Relaxed structures: amorphous Co60P22B18

A learned potential made each cell by melting and quenching, and DFT then relaxed it at 0 K.

A cell of the glass, with its volume free (18 B, 60 Co and 22 P atoms), relaxed in r2SCAN:
100
Lattice="10.0356 0 0 0 10.0356 0 0 0 10.0356" pbc="T T T"
Co 5.734 3.755 0.126
Co 4.189 5.778 0.11
Co 0.855 3.98 0.429
Co 1.757 1.47 0.549
P 6.613 6.022 0.621
B 1.442 9.343 0.598
P 5.145 9.435 0.74
P 6.947 2.029 0.799
Co 3.211 8.136 0.841
P 8.616 8.807 0.866
P 1.917 5.966 1.002
Co 9.106 2.223 1.183
B 2.553 3.124 1.38
B 4.105 4.043 1.376
Co 8.73 6.682 1.456
Co 6.675 8.104 1.614
Co 1.035 7.739 1.93
Co 5.03 2.015 2.001
P 9.16 4.205 1.964
P 0.021 0.481 2.099
B 2.953 1.613 2.305
Co 6.992 0.478 2.394
Co 5.588 4.966 2.356
Co 2.044 9.908 2.491
Co 0.639 5.457 2.721
Co 3.265 5.991 2.684
Co 7.473 3.035 2.832
Co 4.571 9.193 2.77
Co 1.13 2.392 2.88
P 5.231 7.047 2.949
B 2.767 8.025 2.951
Co 8.913 8.817 2.993
Co 3.478 3.371 3.151
B 9.667 7.016 3.33
B 7.571 7.317 3.295
Co 8.264 5.41 3.551
B 5.542 0.613 3.855
Co 8.963 1.131 3.909
P 1.963 4.507 4.065
Co 3.601 1.088 4.159
B 2.924 9.268 4.218
Co 5.545 2.631 4.283
B 7.054 1.28 4.427
Co 9.877 3.776 4.435
P 6.548 4.472 4.391
Co 1.212 8.044 4.381
Co 3.942 7.558 4.65
Co 6.889 9.213 4.619
B 9.866 5.804 4.726
Co 6.357 6.569 4.756
Co 1.225 0.426 4.91
B 4.657 9.441 4.899
B 9.075 9.443 4.93
Co 8.682 7.457 5.017
Co 1.959 2.74 5.392
Co 7.804 2.911 5.446
P 9.863 1.962 5.672
P 3.187 5.859 5.668
P 4.156 2.69 5.828
B 5.595 8.058 5.87
Co 5.585 0.794 6.065
Co 1.235 5.057 6.132
Co 8.109 5.349 6.112
Co 8.094 0.632 6.356
Co 5.879 4.158 6.499
Co 9.963 8.855 6.55
P 0.01 6.698 6.59
P 1.956 9.443 6.651
B 6.734 6.871 6.787
Co 3.145 1.136 6.933
Co 2.113 7.328 6.869
Co 4.097 8.884 6.901
B 6.794 2.274 7.065
Co 3.423 4.253 7.058
Co 4.708 6.504 7.179
Co 9.702 3.309 7.326
Co 6.581 8.868 7.435
Co 0.601 0.99 7.466
P 7.71 4.012 7.791
Co 8.433 7.242 7.802
B 6.472 0.849 7.983
Co 4.991 2.417 8.014
P 1.554 4.019 8.114
P 8.641 9.395 8.169
B 4.811 4.458 8.448
Co 6.503 5.605 8.484
P 3.384 7.536 8.708
Co 4.835 0.058 8.786
Co 7.855 2.156 8.846
Co 2.311 9.537 8.853
Co 1.684 5.964 8.965
P 3.304 1.452 9.092
P 0.059 2.31 9.223
P 9.506 6.062 9.296
Co 5.57 7.74 9.351
Co 3.199 3.553 9.539
Co 0.203 8.007 9.619
Co 9.718 0.272 9.81
Co 7.089 9.983 9.807
Co 8.228 4.55 10.018

A cell of the glass, with its volume free (18 B, 60 Co and 22 P atoms), relaxed in r2SCAN:
100
Lattice="9.9823 0 0 0 9.9823 0 0 0 9.9823" pbc="T T T"
Co 3.878 2.251 0.035
Co 8.07 5.67 0.003
Co 0.448 0.423 0.109
Co 1.405 2.768 0.064
P 2.859 4.33 0.14
B 7.996 2.03 0.186
P 5.88 6.177 0.39
Co 9.889 7.853 0.542
Co 2.178 8.831 0.672
Co 4.526 7.773 0.811
Co 8.209 9.911 0.879
P 2.453 1.035 0.977
P 6.108 9.277 1.22
P 9.715 5.755 1.348
Co 6.363 1.966 1.384
B 4.817 3.327 1.383
Co 8.617 3.473 1.602
Co 1.86 6.508 1.619
Co 6.448 4.516 1.683
Co 4.055 5.267 1.74
Co 7.634 7.659 1.808
B 0.209 9.222 1.998
Co 4.347 0.211 2.083
P 0.626 2.821 2.088
Co 2.865 3.111 2.237
P 3.152 8.342 2.55
Co 9.403 1.067 2.799
Co 1.798 0.146 2.867
B 2.406 5.095 2.977
P 6.939 6.111 3.028
Co 9.804 7.319 2.985
B 8.694 9.06 2.978
Co 6.936 0.17 3.104
P 7.57 2.335 3.148
Co 0.352 4.831 3.214
Co 5.478 7.979 3.162
Co 5.17 3.112 3.342
B 3.958 4.704 3.799
B 1.475 6.492 3.824
Co 3.409 6.692 3.849
P 4.982 1.035 4.021
Co 1.254 2.545 4.147
Co 7.691 4.324 4.077
B 3.294 2.937 4.208
B 8.776 5.986 4.162
Co 7.707 7.807 4.346
Co 3.707 9.273 4.468
Co 5.59 5.748 4.583
P 0.556 0.592 4.692
Co 1.27 8.427 4.837
Co 2.223 4.715 4.954
Co 8.441 9.974 5.027
Co 6.701 2.112 5.114
P 9.654 3.978 5.12
Co 6.054 9.455 5.286
P 4.917 7.606 5.369
Co 0.391 6.118 5.473
Co 4.405 3.889 5.611
B 2.642 2.987 5.841
P 9.373 7.957 5.806
Co 3.941 1.395 5.905
P 6.468 4.215 5.909
Co 9.273 2.032 6.079
Co 7.912 5.984 6.092
P 2.411 9.687 6.184
Co 3.779 6.042 6.39
Co 1.556 1.609 6.503
Co 4.277 8.929 6.995
P 7.448 2.464 7.136
Co 0.498 4.068 7.139
Co 7.733 8.447 7.136
Co 6.168 0.682 7.208
P 1.803 5.723 7.199
Co 0.193 9.586 7.19
Co 5.81 6.79 7.447
B 4.928 4.773 7.502
Co 2.069 7.863 7.451
Co 3.247 3.586 7.8
Co 9.744 7.092 7.906
B 5.977 8.804 7.911
P 4.343 1.649 8.011
Co 7.012 4.527 7.982
B 8.997 5.189 8.095
B 7.75 6.48 8.098
P 0.453 1.995 8.25
Co 2.475 0.317 8.529
Co 8.452 1.044 8.475
Co 3.23 6.094 8.862
B 0.948 8.744 8.923
P 8.821 8.929 8.943
Co 6.235 2.333 8.958
P 3.558 8.277 8.973
Co 9.052 3.439 9.094
Co 5.027 9.911 9.309
Co 0.831 5.281 9.407
B 1.521 7.153 9.438
Co 5.054 4.431 9.52
Co 6.851 7.96 9.463
B 6.824 0.69 9.728
B 7.218 3.756 9.98

A cell of the glass, with its volume free (18 B, 60 Co and 22 P atoms), relaxed in r2SCAN:
100
Lattice="9.9866 0 0 0 9.9866 0 0 0 9.9866" pbc="T T T"
Co 5.987 6.449 0.04
P 4.416 8.308 0.024
B 8.125 5.059 0.119
Co 8.29 7.142 0.247
Co 9.079 9.513 0.155
Co 5.104 1.575 0.406
Co 2.235 4.991 0.4
Co 1.364 8.879 0.413
P 8.763 1.608 0.644
B 2.085 0.811 0.797
Co 0.669 6.633 1.369
Co 3.239 6.907 1.517
B 3.365 1.76 1.625
B 8.858 5.679 1.601
B 2.136 3.198 1.7
Co 4.167 3.729 1.694
Co 8.279 3.754 1.674
Co 3.6 9.676 1.662
B 9.795 8.556 1.757
P 5.981 9.982 1.859
Co 0.419 0.679 1.959
B 7.26 6.87 2.014
P 6.259 2.996 2.059
Co 5.456 7.895 2.148
Co 7.796 8.815 2.058
P 0.305 2.936 2.265
Co 6.166 5.185 2.401
Co 7.625 1.332 2.616
Co 1.657 8.411 2.795
Co 4.924 1.52 2.858
Co 2.243 4.642 3.079
Co 9.107 7.084 3.121
B 3.714 8.244 3.051
P 4.213 5.473 3.184
B 7.96 5.351 3.279
Co 2.468 1.852 3.492
Co 9.796 4.63 3.497
P 1.097 6.436 3.638
P 1.12 0.128 4.002
Co 8.972 9.534 3.966
Co 7.654 3.37 4.107
Co 6.873 7.036 4.081
Co 9.911 2.02 4.241
Co 4.972 3.617 4.243
Co 3.055 6.886 4.345
B 4.918 7.851 4.34
Co 6.094 9.643 4.267
B 6.62 5.048 4.454
Co 3.329 9.536 4.478
P 1.556 3.394 4.801
P 7.84 1.188 4.882
P 4.608 1.352 4.941
Co 0.857 8.172 5.132
P 8.707 7.709 5.21
Co 5.033 5.897 5.322
Co 8.396 5.49 5.449
Co 1.228 5.38 5.581
B 6.104 7.836 5.746
Co 3.251 2.672 5.918
Co 1.512 0.779 5.99
Co 6.412 4.022 6.194
B 4.4 4.174 6.302
Co 7.665 9.252 6.29
Co 8.484 2.793 6.38
B 6.749 6.106 6.424
Co 4.201 7.901 6.387
Co 6.287 1.291 6.472
P 3.182 5.933 6.47
P 2.324 8.899 6.604
Co 3.97 0.347 6.826
B 5.701 9.255 6.779
Co 0.915 3.055 6.962
P 9.706 4.93 7.09
P 9.791 1.192 7.172
Co 9.065 7.223 7.291
Co 1.604 7.028 7.523
Co 6.378 7.564 7.741
P 2.682 1.864 7.832
Co 2.908 4.33 7.883
Co 5.331 5.281 7.859
P 6.998 2.95 8.045
Co 0.635 9.259 8.031
Co 4.844 2.796 8.064
Co 7.713 5.272 8.107
Co 8.081 1.003 8.367
P 8.065 8.754 8.434
P 5.349 0.565 8.494
B 2.491 8.317 8.84
Co 3.638 6.62 8.906
P 1.025 3.694 9.115
Co 3.163 0.149 9.232
Co 8.824 3.294 9.241
Co 9.971 5.627 9.163
B 0.108 7.657 9.206
Co 0.706 1.451 9.314
P 4.275 4.564 9.657
B 1.745 6.872 9.662
Co 6.407 9.195 9.816
Co 2.849 2.631 9.864
Co 6.331 3.916 9.961

A cell of the glass, with its volume free (18 B, 60 Co and 22 P atoms), relaxed in r2SCAN:
100
Lattice="9.9886 0 0 0 9.9886 0 0 0 9.9886" pbc="T T T"
Co 8.263 1.058 0.121
Co 4.153 1.459 0.2
B 6.501 2.546 0.198
B 9.986 0.205 0.378
Co 6.442 4.691 0.399
Co 8.893 4.984 0.631
P 9.769 2.892 0.658
P 2.411 8.302 0.686
Co 4.545 8.809 0.702
P 5.263 6.753 0.848
Co 3.347 4.526 1.077
P 9.323 7.043 1.088
Co 2.123 0.555 1.207
Co 6.245 0.773 1.376
Co 1.493 6.338 1.437
Co 7.814 2.869 1.646
Co 7.272 6.771 1.726
Co 0.526 8.802 1.66
P 3.035 2.469 1.907
Co 5.221 2.985 2.053
Co 9.825 1.254 2.176
Co 1.074 3.607 2.266
B 6.135 8.899 2.297
Co 8.158 9.233 2.266
P 7.237 4.664 2.592
Co 4.199 0.465 2.654
B 7.813 1.185 2.725
Co 5.272 5.48 2.702
P 3.254 6.129 2.663
B 1.325 9.969 3.024
Co 4.698 7.856 3.079
Co 9.403 7.084 3.263
P 0.775 5.43 3.378
Co 3.361 3.937 3.625
Co 1.919 1.761 3.701
B 0.066 8.889 3.665
Co 6.322 0.242 3.846
B 5.112 1.964 3.808
Co 1.892 7.324 3.808
Co 8.959 4.425 3.864
Co 6.985 2.617 3.96
Co 7.049 7.69 3.975
P 9.846 2.491 4.119
Co 8.897 0.555 4.395
P 3.424 8.932 4.352
B 4.731 4.95 4.576
B 5.423 6.663 4.579
Co 6.743 5.157 4.748
Co 1.5 9.594 4.971
Co 3.88 0.925 5.076
Co 1.232 4.042 5.084
P 8.614 6.288 5.141
P 2.656 5.69 5.153
B 2.929 2.798 5.378
Co 4.96 3.187 5.508
Co 9.307 8.363 5.478
P 7.336 9.232 5.517
Co 5.083 8.436 5.666
B 1.89 1.366 5.763
P 7.155 3.409 6.032
Co 7.207 1.265 6.197
Co 2.812 7.599 6.161
Co 9.244 2.727 6.299
Co 4.615 5.746 6.341
Co 6.965 7.191 6.481
Co 0.249 6.405 6.683
Co 0.085 0.428 6.794
P 5.203 0.671 6.754
B 3.667 3.863 6.876
Co 8.148 5.051 6.999
Co 1.899 2.749 7.146
P 1.08 8.422 7.076
Co 2.841 0.114 7.211
P 0.297 4.282 7.342
Co 2.35 5.292 7.377
B 4.936 7.279 7.603
Co 7.801 9.33 7.649
B 6.138 5.858 7.686
Co 4.17 2.25 7.836
Co 6.011 3.934 7.848
B 8.405 1.396 7.865
P 8.627 7.114 8.09
Co 5.078 9.124 8.199
Co 6.37 1.336 8.57
Co 3.114 7.742 8.606
B 9.37 0.068 8.664
P 2.388 1.47 8.899
Co 0.296 1.819 8.895
B 7.557 5.294 8.882
Co 8.164 3.269 8.953
Co 4.529 5.707 9.005
Co 1.276 9.417 9.033
Co 6.6 7.187 9.11
Co 0.528 6.879 9.221
B 3.416 9.699 9.228
Co 0.913 4.277 9.388
P 2.43 5.792 9.516
P 4.717 3.503 9.592
P 6.632 9.413 9.712
Co 8.656 8.599 9.812
